Relaxed point defects in AlIn7As8 (P21212)

Each is one defect in a periodic cell, named by the atoms that it adds and removes. Nearby atoms may have rearranged, and its site needn't be the most stable one. Unless it was free, the lattice is the bulk crystal's, which may come from another functional.

One interstitial In atom (Al4As32In29, charge +1), relaxed in r2SCAN+rVV10:
65
Lattice="12.0469 0 0 0 12.0518 0 0 0 12.0567" pbc="T T T"
As 4.614 1.44 0.067
As 10.651 1.44 0.058
As 1.406 10.623 0.083
As 7.425 10.608 0.084
In 9.009 2.965 1.42
In 0.013 6.048 1.418
In 2.999 9.035 1.434
Al 6.044 0.024 1.471
Al 12.036 0.005 1.495
In 3.017 2.99 1.459
In 6.018 6.01 1.457
In 9.044 9.074 1.477
As 4.709 10.498 2.805
As 1.429 1.44 2.896
As 7.456 1.436 2.899
As 10.422 4.616 2.887
As 10.616 10.623 2.912
As 4.509 4.511 2.993
As 1.509 7.542 2.98
As 7.536 7.534 2.972
In 11.892 3.134 4.343
In 3.153 11.871 4.314
In 6.043 2.996 4.472
In 3.021 6.046 4.506
In 8.997 6.061 4.546
In 6.067 9.021 4.508
In 12.036 9.051 4.47
In 9.01 12.036 4.451
In 1.525 1.487 6.029
As 4.534 1.513 6.027
As 10.486 1.51 6.021
As 1.484 4.545 6.028
As 7.505 4.514 6.029
As 4.54 7.54 6.028
As 10.567 7.534 6.022
As 1.503 10.502 6.048
As 7.548 10.532 6.03
In 9.005 8.962 7.541
In 6.04 12.041 7.549
In 9.028 3.051 7.572
In 12.039 6.036 7.607
In 6.056 6.057 7.578
In 3.02 8.99 7.578
In 3.173 3.205 7.702
In 11.858 11.893 7.694
As 1.507 1.512 9.062
As 7.535 1.511 9.064
As 10.45 4.606 9.149
As 4.509 10.543 9.064
As 1.586 7.456 9.152
As 7.602 7.461 9.153
As 10.413 10.422 9.189
As 4.538 4.706 9.258
In 6.062 3.026 10.6
In 12.045 3.055 10.564
Al 9.032 6.035 10.561
Al 2.989 6.064 10.601
In 0.021 8.979 10.615
In 6.021 9.023 10.564
In 3.014 12.046 10.614
In 8.994 0.028 10.651
As 1.601 4.584 11.975
As 7.622 4.599 11.977
As 4.444 7.464 11.979
As 10.439 7.466 11.986

One interstitial In atom (Al4As32In29, charge +2, atomic moments summing to 0.6 μB), relaxed in r2SCAN+rVV10:
65
Lattice="12.0469 0 0 0 12.0518 0 0 0 12.0567" pbc="T T T"
As 4.605 1.437 0.062
As 10.654 1.443 0.063
As 1.41 10.634 0.079
As 7.427 10.61 0.082
In 9.008 2.965 1.43
In 0.017 6.052 1.424
In 2.994 9.032 1.431
Al 6.05 0.028 1.467
Al 12.034 0 1.503
In 3.024 2.995 1.461
In 6.024 6.016 1.452
In 9.042 9.07 1.472
As 4.729 10.48 2.792
As 1.441 1.434 2.923
As 7.457 1.434 2.912
As 10.419 4.623 2.895
As 10.615 10.618 2.903
As 4.512 4.515 2.981
As 1.511 7.541 2.995
As 7.542 7.53 2.973
In 11.889 3.136 4.325
In 3.172 11.853 4.281
In 9.031 12.032 4.447
In 6.024 3 4.46
In 3.023 6.024 4.501
In 6.075 9.011 4.516
In 12.032 9.066 4.463
In 8.995 6.062 4.56
In 1.533 1.484 6.043
As 4.486 1.515 6.024
As 10.526 1.51 6.029
As 1.485 4.503 6.035
As 7.496 4.5 6.03
As 4.526 7.535 6.026
As 10.579 7.541 6.026
As 1.51 10.546 6.037
As 7.549 10.546 6.027
In 9.002 8.969 7.538
In 6.021 12.031 7.548
In 9.033 3.056 7.575
In 12.026 6.022 7.613
In 6.054 6.058 7.576
In 3.027 9.005 7.577
In 3.189 3.222 7.727
In 11.846 11.876 7.712
As 1.499 1.518 9.033
As 7.525 1.513 9.047
As 1.58 7.46 9.134
As 7.604 7.462 9.146
As 4.515 10.535 9.067
As 10.439 4.609 9.153
As 10.404 10.422 9.201
As 4.543 4.718 9.275
In 8.988 0.04 10.649
In 6.065 3.022 10.606
In 12.029 3.064 10.56
Al 9.026 6.041 10.567
Al 2.977 6.07 10.6
In 0.026 8.979 10.619
In 6.028 9.017 10.569
In 3.019 12.041 10.595
As 1.595 4.577 11.976
As 7.625 4.596 11.981
As 4.442 7.463 11.976
As 10.443 7.464 11.987

In in place of one As atom (Al4As31In29, charge -2), loosely relaxed in r2SCAN+rVV10:
64
Lattice="12.0469 0 0 0 12.0518 0 0 0 12.0567" pbc="T T T"
As 10.631 1.444 0.043
As 4.618 1.445 0.065
As 1.407 10.621 0.071
As 7.423 10.624 0.093
In 0.008 6.004 1.44
Al 6.032 0.012 1.487
Al 12.036 0.02 1.482
In 3.021 3.002 1.461
In 9.045 2.98 1.466
In 6.015 6.026 1.462
In 3.001 9.078 1.51
In 9.018 9.061 1.456
As 10.585 10.615 2.845
As 7.454 1.445 2.906
As 1.439 1.467 2.856
As 4.629 10.645 2.879
As 4.506 4.526 3.007
As 10.533 4.51 2.989
As 1.463 7.526 2.973
As 7.516 7.548 2.997
In 3.023 0.022 4.441
In 9.051 12.048 4.449
In 0.004 2.965 4.481
In 6.049 3.013 4.491
In 9.005 6.003 4.513
In 3.001 6.068 4.528
In 5.994 9.074 4.499
In 11.993 9.071 4.479
As 10.49 1.541 6.031
As 4.544 1.554 6.01
As 1.493 4.505 6.027
As 7.51 4.515 6.042
As 10.52 7.484 6.009
In 1.567 10.502 6.021
As 7.561 10.531 6.023
As 4.557 7.524 6.068
In 12.044 -0.001 7.517
In 6.02 12.05 7.524
In 3.027 3.023 7.57
In 9.033 3.049 7.558
In 0.001 6.024 7.585
In 6.033 6.013 7.588
In 3.016 8.979 7.643
In 9.06 8.995 7.567
As 1.493 1.533 9.08
As 7.534 1.512 9.059
As 7.609 7.452 9.149
As 4.575 10.522 9.104
As 10.516 10.558 9.082
As 4.436 4.605 9.158
As 10.457 4.596 9.152
As 1.589 7.397 9.196
In 6.028 3.038 10.564
In 0.019 3.051 10.573
Al 3.011 6.01 10.599
Al 9.034 6.028 10.561
In 6.048 9.007 10.605
In 12.043 9.011 10.555
In 3.021 12.05 10.581
In 9.015 12.029 10.611
As 1.603 4.578 11.988
As 7.619 4.589 11.985
As 4.419 7.474 11.999
As 10.447 7.457 11.979

In in place of one As atom (Al4As31In29, charge -1, atomic moments summing to 0.6 μB), loosely relaxed in r2SCAN+rVV10:
64
Lattice="12.0469 0 0 0 12.0518 0 0 0 12.0567" pbc="T T T"
As 10.611 1.456 0.034
As 4.623 1.439 0.061
As 1.405 10.624 0.078
As 7.432 10.62 0.09
In 0.001 6.001 1.439
Al 6.043 0.014 1.483
Al 12.028 0.038 1.458
In 3.042 3.005 1.456
In 9.042 2.993 1.473
In 6.034 6.023 1.475
In 3.028 9.077 1.47
In 9.025 9.061 1.473
As 1.405 1.503 2.832
As 7.457 1.446 2.909
As 1.528 7.503 2.949
As 4.64 10.627 2.866
As 10.59 10.656 2.87
As 4.519 4.518 3.009
As 10.533 4.524 2.999
As 7.524 7.557 3.013
In 2.967 0.003 4.32
In 12.016 9.031 4.364
In 9.035 0.019 4.478
In 6.03 2.985 4.499
In 12.04 2.982 4.495
In 3.026 6.043 4.545
In 9.033 6.036 4.524
In 5.997 9.077 4.51
As 4.474 1.495 5.99
As 10.487 1.555 6.043
As 1.491 4.509 6.033
As 7.517 4.514 6.032
As 10.576 7.548 6.03
As 7.554 10.538 6.031
As 4.578 7.507 6.069
In 1.58 10.514 6.065
In 12.026 0.029 7.543
In 5.99 12.037 7.52
In 3.023 3.021 7.569
In 9.02 3.049 7.571
In 0.007 6.015 7.603
In 6.051 6.002 7.599
In 3.003 8.894 7.649
In 9.056 9.023 7.579
As 7.505 1.507 9.047
As 1.495 1.54 9.09
As 7.62 7.459 9.145
As 4.537 10.505 9.089
As 10.518 10.566 9.094
As 4.44 4.594 9.153
As 10.445 4.601 9.154
As 1.575 7.38 9.229
In 6.03 3.04 10.568
In 0.01 3.06 10.576
Al 3.022 5.994 10.606
Al 9.034 6.036 10.57
In 6.047 9.006 10.593
In 12.04 9.02 10.569
In 3.016 12.049 10.586
In 9.001 12.043 10.6
As 1.607 4.575 11.996
As 7.622 4.591 11.986
As 4.442 7.456 11.991
As 10.449 7.466 11.991

As in place of one Al atom (Al7As65In56, charge +2), relaxed in r2SCAN+rVV10:
128
Lattice="12.0469 12.0518 0 12.0469 -12.0518 0 12.0469 0 -12.0567" pbc="T T T"
As 22.671 -10.608 -11.992
As 13.469 -1.453 -11.998
As 19.486 -1.438 -11.974
As 25.498 -1.435 -11.971
As 31.496 -1.438 -11.976
As 16.685 1.44 -11.985
As 22.684 1.439 -11.982
As 28.698 1.441 -11.983
In 18.068 -6.032 -10.598
In 24.088 -6.001 -10.602
In 21.089 -2.985 -10.573
In 27.102 -2.983 -10.58
As 12.052 -0.002 -10.56
Al 18.084 -0.002 -10.554
Al 24.084 0 -10.554
Al 30.086 0.001 -10.554
In 15.094 3.013 -10.638
In 21.088 2.981 -10.58
In 27.101 2.982 -10.573
In 18.068 6.024 -10.608
In 24.09 5.997 -10.605
In 21.052 9.038 -10.642
In 21.052 -9.041 -10.513
In 15.094 -3.019 -10.52
As 22.585 -7.514 -9.059
As 19.577 -4.514 -9.071
As 25.602 -4.51 -9.063
As 10.607 -1.438 -9.134
As 16.663 -1.438 -9.137
As 22.667 -1.437 -9.14
As 28.681 -1.438 -9.138
As 13.485 1.442 -9.13
As 19.505 1.428 -9.147
As 25.518 1.428 -9.149
As 31.516 1.434 -9.142
As 16.562 4.504 -9.051
As 22.586 4.504 -9.059
As 28.606 4.511 -9.066
As 19.587 7.546 -9.057
As 25.599 7.513 -9.069
In 18.088 -2.999 -7.552
In 24.094 -2.984 -7.569
In 15.088 -0.066 -7.555
In 21.085 -0.007 -7.594
In 27.098 0.002 -7.596
In 9.001 0.065 -7.559
In 18.09 2.979 -7.568
In 24.105 2.981 -7.568
In 18.064 9.07 -7.571
In 18.056 -9.051 -7.549
In 15.067 -6.038 -7.522
In 21.064 -6.012 -7.52
In 12.112 -3.012 -7.538
In 11.986 3.015 -7.531
In 15.056 6.033 -7.54
In 21.086 6.017 -7.537
As 19.55 -7.536 -6.02
As 10.555 -4.503 -6.038
As 16.583 -4.511 -6.027
As 22.612 -4.511 -6.031
As 7.559 -1.526 -6.038
As 13.57 -1.511 -5.996
As 19.597 -1.508 -6.028
As 25.623 -1.518 -6.035
As 10.517 1.515 -5.999
As 16.542 1.522 -6.035
As 22.567 1.515 -6.039
As 28.586 1.507 -6.032
As 13.545 4.506 -6.029
As 19.558 4.513 -6.022
As 25.573 4.513 -6.024
As 16.59 7.536 -6.031
In 24.095 0 -4.55
In 15.075 -8.997 -4.503
In 12.045 -6.022 -4.464
In 18.062 -6.023 -4.462
In 15.073 -3.051 -4.474
In 21.071 -3.053 -4.504
In 9.044 -3.039 -4.482
In 6.027 0.006 -4.525
In 12.044 0.003 -4.488
In 18.071 -0.004 -4.518
In 15.063 3.037 -4.48
In 21.094 3.037 -4.498
In 9.022 3.056 -4.473
In 12.033 6.023 -4.466
In 18.07 6.025 -4.463
In 15.063 9.013 -4.505
As 13.555 -10.542 -3.019
As 4.519 -1.525 -2.99
As 10.537 -1.513 -2.981
As 16.56 -1.502 -2.987
As 22.585 -1.509 -3.019
As 7.53 1.507 -2.991
As 13.555 1.518 -2.984
As 19.584 1.524 -2.984
As 10.461 -7.469 -2.9
As 16.484 -7.454 -2.906
As 7.612 -4.598 -2.917
As 13.623 -4.588 -2.913
As 19.648 -4.589 -2.917
As 10.463 4.596 -2.903
As 16.486 4.6 -2.906
As 13.639 7.469 -2.915
In 12.112 -8.985 -1.507
Al 9.034 -6.028 -1.493
Al 15.059 -6.013 -1.507
In 18.053 -3.05 -1.492
In 6.042 -3.038 -1.477
In 12.051 -3.035 -1.474
In 21.044 -0.065 -1.478
In 3.048 0.06 -1.486
In 12.043 3.038 -1.474
In 18.059 3.036 -1.473
In 6.038 3.054 -1.492
Al 9.012 6.016 -1.51
Al 15.046 6.021 -1.494
In 11.982 8.978 -1.518
In 9.035 0.005 -1.444
In 15.048 -0.002 -1.443
As 7.63 -7.482 -0.078
As 13.648 -7.44 -0.066
As 10.443 -4.587 -0.082
As 16.465 -4.59 -0.074
As 7.625 4.583 -0.066
As 13.648 4.58 -0.074
As 10.441 7.432 -0.082
As 16.469 7.466 -0.09

As in place of one In atom (Al8As65In55, charge +2), relaxed in r2SCAN+rVV10:
128
Lattice="12.0469 12.0518 0 12.0469 -12.0518 0 12.0469 0 -12.0567" pbc="T T T"
As 22.683 -10.611 -11.991
As 13.458 -1.438 -11.982
As 19.495 -1.44 -11.991
As 25.506 -1.429 -11.955
As 31.528 -1.429 -11.979
As 16.656 1.435 -11.987
As 22.679 1.441 -11.961
As 28.696 1.448 -11.997
In 21.088 -9.067 -10.591
In 18.07 -6.028 -10.61
In 24.088 -6.03 -10.606
In 15.062 -2.986 -10.593
In 21.091 -2.983 -10.572
In 27.119 -2.998 -10.566
Al 12.039 -0.002 -10.579
Al 18.063 0.004 -10.557
Al 30.111 -0.004 -10.556
In 15.071 2.996 -10.591
In 21.067 2.998 -10.565
In 27.106 2.981 -10.569
In 18.062 6.024 -10.604
In 24.081 6.026 -10.606
In 21.069 9.053 -10.592
Al 24.087 0.003 -10.535
As 10.618 -1.439 -9.165
As 13.476 1.425 -9.172
As 13.563 -4.496 -9.051
As 19.581 -4.521 -9.071
As 25.593 -4.515 -9.069
As 16.629 -1.444 -9.13
As 22.667 -1.437 -9.135
As 28.686 -1.431 -9.139
As 19.499 1.424 -9.145
As 25.524 1.431 -9.143
As 31.563 1.434 -9.135
As 16.564 4.51 -9.062
As 22.594 4.507 -9.061
As 28.618 4.513 -9.064
As 19.573 7.535 -9.069
As 22.586 -7.567 -9.042
In 18.073 -9.072 -7.564
In 11.993 -2.992 -7.575
In 18.085 -2.987 -7.568
In 24.103 -2.982 -7.563
In 9.031 -0.061 -7.598
In 21.086 0.002 -7.589
In 27.099 -0.006 -7.587
In 15.059 0.051 -7.597
In 12.115 2.983 -7.568
In 18.087 2.993 -7.576
In 24.098 2.98 -7.561
In 15.068 6.038 -7.551
In 21.066 6.01 -7.552
In 18.061 9.054 -7.579
In 15.058 -6.035 -7.534
In 21.09 -6.025 -7.535
As 19.582 -7.564 -6.029
As 16.567 -4.494 -6.037
As 22.605 -4.505 -6.034
As 13.496 -1.452 -5.951
As 19.605 -1.519 -6.034
As 25.619 -1.513 -6.025
As 16.567 1.505 -6.032
As 22.57 1.512 -6.032
As 28.585 1.517 -6.037
As 13.529 4.541 -6.025
As 19.556 4.51 -6.02
As 25.585 4.505 -6.029
As 16.582 7.541 -6.026
As 22.612 7.509 -6.038
As 19.57 10.543 -6.03
As 10.599 1.441 -5.947
In 9.039 -3.043 -4.563
In 15.064 3.043 -4.556
In 15.064 -9.014 -4.488
In 12.046 -6.053 -4.469
In 18.071 -6.026 -4.463
In 21.09 -3.036 -4.489
In 5.993 0.001 -4.521
As 12.052 -0.001 -4.518
In 18.105 0.002 -4.523
In 24.094 0.002 -4.522
In 21.095 3.04 -4.496
In 18.068 6.029 -4.47
In 12.042 6.059 -4.465
In 15.058 9.016 -4.496
In 15.073 -3.046 -4.429
In 9.036 3.044 -4.425
As 10.619 -1.443 -3.072
As 13.472 1.453 -3.068
As 13.551 -10.537 -2.999
As 4.509 -1.513 -2.988
As 16.592 -1.503 -2.993
As 22.59 -1.509 -2.994
As 7.501 1.512 -2.993
As 19.587 1.519 -2.992
As 10.464 -7.459 -2.909
As 16.486 -7.456 -2.913
As 7.628 -4.558 -2.922
As 13.631 -4.617 -2.92
As 19.653 -4.585 -2.922
As 10.461 4.628 -2.907
As 16.469 4.573 -2.912
As 13.631 7.469 -2.915
In 12.053 -9.014 -1.484
Al 9.038 -6.016 -1.513
Al 15.062 -6.036 -1.49
In 6.019 -3.034 -1.485
In 12.116 -3.037 -1.478
In 18.083 -3.047 -1.467
In 3.002 0.007 -1.457
In 21.085 -0.002 -1.456
In 11.982 3.048 -1.471
In 18.083 3.041 -1.483
In 6.012 3.052 -1.464
Al 9.012 6.039 -1.489
Al 15.044 6.024 -1.511
In 12.045 9.019 -1.485
In 15.061 -0.052 -1.448
In 9.026 0.058 -1.447
As 7.632 -7.455 -0.08
As 13.643 -7.467 -0.074
As 10.449 -4.56 -0.105
As 16.468 -4.589 -0.081
As 7.62 4.588 -0.069
As 13.65 4.563 -0.091
As 10.447 7.465 -0.085
As 16.469 7.453 -0.09
